Relaxed point defects in LiGeS2 (P-1)

Each is one defect in a periodic cell, named by the atoms that it adds and removes. Nearby atoms may have rearranged, and its site needn't be the most stable one. Unless it was free, the lattice is the bulk crystal's, which may come from another functional.

S in place of one Ge atom (Ge17Li18S37, charge +1, atomic moments summing to 0.7 μB), loosely relaxed in r2SCAN:
72
Lattice="0.7821 5.6745 9.7198 9.9282 -7.8347 -0.0368 10.0024 7.8282 -0.1209" pbc="T T T"
Li 9.793 7.516 0.106
S 8.915 -5.451 0.725
Ge 16.869 1.728 0.828
S 12.293 2.386 0.774
S 5.658 2.452 0.787
Ge 10.201 1.814 0.86
Ge 3.572 1.855 0.916
S 10.823 -2.076 0.962
S 4.183 -2.031 1.047
S 8.018 5.921 1.084
Li 8.357 -3.122 1.666
Li 11.695 4.702 1.735
Ge 16.601 -0.391 1.91
Ge 9.795 -0.31 1.91
Ge 3.15 -0.266 1.985
Li 5.05 4.54 2.064
S 14.491 -0.848 2.18
S 15.62 2.988 2.23
S 7.689 -0.658 2.326
S 11.059 7.191 2.319
S 9.026 3.029 2.367
S 2.421 3.105 2.417
Li 13.275 1.692 3.041
Li 19.984 1.752 2.952
Li 6.7 1.713 3.094
S 10.948 0.156 3.819
S 4.273 0.195 3.904
S 7.696 8.056 3.891
S 9.385 -3.544 4.13
S 12.744 4.25 4.072
Ge 16.23 1.977 4.177
Ge 9.651 1.975 4.301
S 6.174 4.178 4.253
Ge 2.989 2.022 4.357
Li 8.667 -1.049 4.736
Li 11.987 6.761 4.744
Li 5.437 6.688 4.808
Ge 17.642 3.692 5.103
Ge 11.058 3.658 5.299
S 14.552 1.392 5.392
Ge 4.435 3.623 5.423
S 11.259 9.298 5.414
S 7.986 1.342 5.533
S 16.33 5.494 5.602
S 3.151 5.473 5.816
S 9.779 5.492 5.751
Li 13.988 4.058 6.225
Li 0.819 3.93 6.564
Li 7.391 3.894 6.568
S 11.693 2.612 7.242
S 18.167 2.688 7.174
S 13.016 6.372 7.21
S 6.378 6.308 7.308
S 9.554 -1.628 7.382
S 5.01 2.566 7.365
Ge 17.454 5.956 7.471
Ge 4.275 5.963 7.735
Ge 10.927 5.978 7.655
Li 15.606 0.854 7.779
Li 12.341 8.845 7.757
Li 9.208 1.025 7.853
S 15.112 3.387 8.471
S 17.048 3.808 8.495
S 13.202 -0.069 8.618
S 9.866 7.721 8.619
Ge 10.513 3.862 8.719
S 16.309 7.422 8.667
S 8.417 3.303 8.829
Ge 3.844 3.855 8.812
S 11.753 11.12 8.781
Li 14.214 6.012 9.542
Li 7.449 5.693 9.664

S in place of one Ge atom (Ge17Li18S37, charge -1, atomic moments summing to 0.7 μB), relaxed in r2SCAN:
72
Lattice="0.7821 5.6745 9.7198 9.9282 -7.8347 -0.0368 10.0024 7.8282 -0.1209" pbc="T T T"
S 8.995 -5.624 0.519
S 12.34 2.324 0.736
Ge 16.907 1.794 0.775
Ge 10.264 1.722 0.896
Ge 3.592 1.843 0.919
S 5.667 2.448 0.861
S 4.137 -2.07 1.028
S 10.793 -2.133 0.968
S 7.607 5.916 0.995
Li 7.83 -3.011 1.519
Li 11.702 4.651 1.712
Li 5.023 4.838 1.759
Ge 9.771 -0.382 1.939
Ge 3.138 -0.279 1.976
Ge 16.522 -0.218 1.984
S 7.623 -0.587 2.265
S 9.09 3.023 2.334
S 15.926 3.193 2.307
S 11.048 7.152 2.272
S 2.36 3.066 2.367
S 14.442 -0.542 2.499
Li 19.995 1.632 2.708
Li 6.678 1.824 3.132
Li 13.608 1.917 3.084
S 9.268 -3.641 3.455
S 7.875 8.149 3.842
S 10.844 0.048 3.883
S 4.217 0.225 3.919
S 12.763 4.228 4.072
S 6.114 4.256 4.168
Ge 9.652 1.944 4.276
Ge 2.933 2.074 4.34
Ge 16.627 2.204 4.269
Li 11.975 6.759 4.741
Li 8.286 -1.005 4.829
Li 15.392 -0.971 4.855
S 18.231 3.713 4.954
Ge 11.097 3.582 5.288
Ge 4.389 3.718 5.359
S 11.207 9.316 5.385
S 7.92 1.444 5.482
S 14.909 1.708 5.479
S 16.148 5.71 5.692
S 13.116 -2.238 5.774
S 9.788 5.398 5.755
Li 14.274 4.092 6.438
Li 7.393 3.925 6.514
Li 10.191 11.271 6.835
S 9.521 -1.711 7.131
S 11.689 2.503 7.213
S 12.989 6.37 7.168
S 4.954 2.605 7.294
S 6.404 6.321 7.326
Ge 17.407 5.808 7.495
Ge 10.944 5.864 7.67
Ge 4.293 5.99 7.741
Li 12.38 8.81 7.726
S 8.153 9.994 7.662
Li 9.053 0.812 7.791
Li 15.874 1.079 7.85
S 13.236 -0.057 8.628
S 16.42 7.568 8.644
Ge 10.521 3.74 8.704
Ge 17.085 3.747 8.699
S 9.851 7.546 8.688
S 8.406 3.25 8.788
Ge 3.805 3.863 8.784
S 11.732 11.054 8.836
S 14.941 3.44 8.997
Li 14.3 5.909 9.466
Li 7.614 6.05 9.582
Li 10.505 13.254 9.562

S in place of one Ge atom (Ge17Li18S37, charge -3, atomic moments summing to 0.7 μB), loosely relaxed in r2SCAN:
72
Lattice="0.7821 5.6745 9.7198 9.9282 -7.8347 -0.0368 10.0024 7.8282 -0.1209" pbc="T T T"
Li 9.581 7.468 -0.115
Li 13.177 -0.307 0.266
S 8.932 -5.783 0.571
S 11.09 -1.96 0.817
Ge 16.792 1.752 0.753
S 12.304 2.195 0.803
Ge 3.609 1.862 0.91
S 5.714 2.368 0.886
S 7.596 5.842 0.896
S 4.104 -2.047 1.041
Ge 10.241 1.472 1.104
Li 7.29 -2.886 1.622
Li 11.663 4.552 1.732
Li 5.043 4.709 1.794
Ge 3.079 -0.252 1.963
Ge 16.484 -0.275 1.968
S 15.733 3.114 2.165
S 11 7.127 2.23
S 12.394 -4.651 2.286
Ge 9.883 -0.691 2.342
S 7.651 -0.561 2.297
S 9.093 2.978 2.394
S 14.401 -0.723 2.483
Li 19.759 1.446 2.887
Li 6.779 1.831 3.147
Li 13.609 1.841 3.139
S 8.865 -3.968 3.204
S 7.74 8.036 3.838
S 4.137 0.238 3.923
S 10.012 -2.512 3.97
S 11.192 0.392 4
S 12.698 4.346 4.07
S 6.157 4.152 4.18
Ge 2.891 2.128 4.303
Ge 9.695 2.01 4.363
Ge 16.764 2.529 4.53
Li 8.012 -1.076 4.797
Li 15.453 -0.672 4.847
Li 11.959 6.803 4.756
S 11.088 9.416 5.232
Ge 11.052 3.723 5.322
S 14.799 1.701 5.408
Ge 4.408 3.706 5.362
S 7.994 1.356 5.548
S 16.192 5.444 5.589
S 13.165 -2.229 5.774
S 9.684 5.497 5.783
Li 14.215 3.985 6.414
Li 7.393 3.931 6.579
Li 10.201 11.38 6.669
S 9.524 -1.826 7.246
S 11.766 2.66 7.204
S 12.889 6.464 7.151
S 5.027 2.642 7.304
S 6.439 6.321 7.337
S 8.104 10.068 7.269
Ge 17.369 5.723 7.419
Li 15.761 1.14 7.619
Ge 4.326 6.005 7.735
Ge 10.855 5.964 7.684
Li 8.918 0.672 7.929
Li 12.413 8.642 8.224
S 16.468 7.552 8.499
S 13.281 -0.028 8.603
Ge 17.091 3.674 8.606
Ge 10.568 3.826 8.723
Ge 3.818 3.874 8.771
S 11.762 11.006 8.773
S 8.481 3.217 8.86
S 9.794 7.541 8.878
S 14.973 3.255 8.955
Li 7.71 6.081 9.614

One Li vacancy (Ge36Li35S72, charge -1), relaxed in r2SCAN:
143
Lattice="-10.7103 2.1602 -9.683 -5.9357 -9.9863 9.8564 -12.505 5.6788 9.8249" pbc="T T T"
S -9.602 1.398 -7.148
S -13.045 2.342 -5.754
Li -8.644 1.074 -4.832
S -16.036 3.583 -4.096
S -10.93 -0.208 -3.819
Li -13.323 -1.731 -3.048
S -15.688 -3.052 -2.291
S -14.323 0.683 -2.288
S -7.702 0.682 -2.342
S -18.917 4.8 -2.299
Ge -3.132 0.305 -1.981
Ge -16.42 0.318 -1.872
Ge -9.791 0.291 -1.911
Li -14.978 3.168 -1.757
S -10.863 2.028 -0.951
S -14.132 -5.709 -0.918
S -17.482 2.056 -0.901
Ge -16.862 -1.795 -0.82
Ge -10.209 -1.825 -0.846
Ge -20.161 5.993 -0.804
S -12.308 -2.353 -0.732
Li -6.569 0.031 0.032
Li -13.29 -0.001 0.101
Li -19.929 0.005 0.159
S -14.268 2.361 0.943
S -7.633 2.377 0.875
S -10.994 -5.48 0.989
S -17.67 -5.29 0.991
Ge -9.723 1.823 1.001
S -20.892 2.299 1.049
Ge -13.103 -6.014 1.073
S -15.716 -2.021 1.125
S -9.087 -2.043 1.11
Ge -16.366 1.827 1.06
S -18.965 5.835 1.129
Li -4.888 -3.117 1.872
Li -21.501 4.698 1.949
Li -11.605 -3.167 1.956
Li -18.266 -3.145 2.038
Ge -3.458 -0.29 2
Li -14.867 4.669 1.97
Ge -16.777 -0.296 2.11
Ge -10.137 -0.294 2.063
S -5.57 -0.635 2.425
S -7.605 -4.738 2.484
S -18.867 -0.679 2.546
S -12.236 -0.662 2.478
S -17.536 3.064 2.55
S -10.889 3.076 2.482
S -14.261 -4.747 2.553
Li -16.584 -6.192 3.154
Li -6.581 1.727 3.187
Li -10.003 -6.095 3.283
Li -19.899 1.704 3.348
Li -13.249 1.743 3.265
S -12.304 -7.588 4.037
S -15.624 0.172 4.017
S -8.991 0.185 3.972
S -22.299 0.153 4.11
S -3.87 -3.578 4.263
S -10.533 -3.525 4.319
S -13.818 4.231 4.295
Ge -7.014 -5.794 4.429
S -17.157 -3.551 4.397
Ge -10.288 2.011 4.427
S -20.422 4.199 4.383
Ge -20.279 -5.816 4.546
Ge -13.641 -5.797 4.493
Ge -23.567 2.002 4.547
Ge -16.921 1.994 4.484
Li -4.596 -1.065 4.891
Li -17.88 -1.092 5.032
Li -11.268 -1.058 4.969
Li -24.553 -1.085 5.11
Ge -5.581 -4.152 5.453
Ge -12.227 -4.143 5.517
Ge -15.508 3.649 5.508
Ge -8.869 3.667 5.456
S -8.726 -6.348 5.618
Ge -18.86 -4.16 5.575
S -11.992 1.4 5.604
Ge -22.135 3.644 5.572
S -15.331 -6.38 5.707
S -25.279 1.428 5.737
S -18.615 1.375 5.681
S -6.849 -2.302 5.89
S -20.158 -2.335 6.028
S -13.524 -2.321 5.984
S -16.844 5.439 5.965
Li -15.899 -3.892 6.737
Li -9.249 -3.854 6.652
Li -19.146 3.946 6.718
Li -22.568 -3.877 6.814
Li -12.565 4.044 6.848
S -14.887 2.598 7.448
S -18.26 -5.224 7.52
S -11.613 -5.212 7.451
S -16.913 -1.488 7.523
S -10.28 -1.47 7.454
S -21.544 2.59 7.517
S -23.578 -1.514 7.576
Ge -19.012 -1.855 7.937
Ge -12.37 -1.852 7.89
Li -14.282 -6.818 8.032
Ge -25.691 -1.859 8
Li -17.543 1.018 8.045
Li -10.882 0.996 7.962
Li -7.646 -6.848 8.054
Li -24.26 0.968 8.129
S -10.183 -7.983 8.872
Ge -12.782 -3.975 8.941
S -20.062 -0.106 8.89
S -13.432 -0.128 8.875
Ge -16.046 3.864 8.928
S -8.256 -4.448 8.952
Ge -19.428 -3.971 9.001
S -11.479 3.141 9.01
S -18.155 3.331 9.012
S -21.517 -4.527 9.126
S -14.88 -4.509 9.058
Li -15.859 -2.149 9.9
Li -22.58 -2.181 9.969
S -16.842 0.204 10.733
Ge -8.988 -8.141 10.805
Ge -12.287 -0.354 10.82
Ge -18.941 -0.324 10.847
S -11.666 -4.205 10.902
S -15.017 3.559 10.919
S -18.287 -4.176 10.952
Li -14.17 -5.318 11.758
Ge -12.728 -2.467 11.873
Ge -19.36 -2.439 11.912
Ge -26.016 -2.454 11.984
S -10.232 -6.949 12.301
S -21.448 -2.831 12.343
S -14.826 -2.833 12.289
S -13.46 0.902 12.291
Li -15.826 -0.419 13.049
S -18.218 -1.942 13.819
S -13.112 -5.733 14.098
Li -20.504 -3.224 14.833
S -16.104 -4.492 15.755
S -19.546 -3.547 17.15
